Relaxed structures from a DFT study of a free-standing 1.21 nm thick (100) film of TaAs (I41md); 7 atomic layers

They can include metastable forms, forms that only their symmetry keeps from distorting, and reference structures, such as a clean host or a free molecule. Many lattices were held, and may come from another functional.

A film (14 As and 14 Ta atoms), relaxed in PBEsol:
28
Lattice="3.4446 0 0 0 11.7187 0 0 0 25.3" pbc="T T F"
As 0 7.016 7.427
As 1.722 3.955 7.47
Ta 0 11.276 7.577
Ta 1.722 8.979 7.654
As 1.722 0.933 9.086
Ta 1.722 5.895 9.106
Ta 0 2.995 9.185
As 0 9.704 9.43
Ta 0 0.077 10.92
As 1.722 3.939 10.9
As 0 6.781 10.914
Ta 1.722 8.726 11.033
As 1.722 1.035 12.65
Ta 0 2.989 12.65
Ta 1.722 5.865 12.65
As 0 9.825 12.65
Ta 1.722 8.726 14.267
Ta 0 0.077 14.38
As 1.722 3.939 14.4
As 0 6.781 14.386
As 0 9.704 15.87
Ta 0 2.995 16.115
As 1.722 0.933 16.214
Ta 1.722 5.895 16.194
Ta 1.722 8.979 17.646
Ta 0 11.276 17.723
As 1.722 3.955 17.83
As 0 7.016 17.873

A film (14 As and 14 Ta atoms, net moment 0.5 μB), relaxed in r2SCAN:
28
Lattice="3.4446 0 0 0 11.7187 0 0 0 25.3" pbc="T T F"
As 1.722 3.943 7.426
As 0 7 7.355
Ta 0 11.255 7.523
Ta 1.722 8.967 7.602
As 1.722 0.94 9.046
Ta 1.722 5.883 9.065
Ta 0 3.013 9.158
As 0 9.709 9.394
Ta 0 0.076 10.901
As 1.722 3.951 10.892
As 0 6.789 10.891
Ta 1.722 8.738 11.013
As 1.722 1.034 12.65
Ta 0 2.995 12.65
Ta 1.722 5.878 12.65
As 0 9.829 12.65
Ta 1.722 8.738 14.287
Ta 0 0.076 14.399
As 1.722 3.951 14.408
As 0 6.789 14.409
As 0 9.709 15.906
Ta 0 3.013 16.142
Ta 1.722 5.883 16.235
As 1.722 0.94 16.254
Ta 1.722 8.967 17.698
Ta 0 11.255 17.777
As 1.722 3.943 17.874
As 0 7 17.945
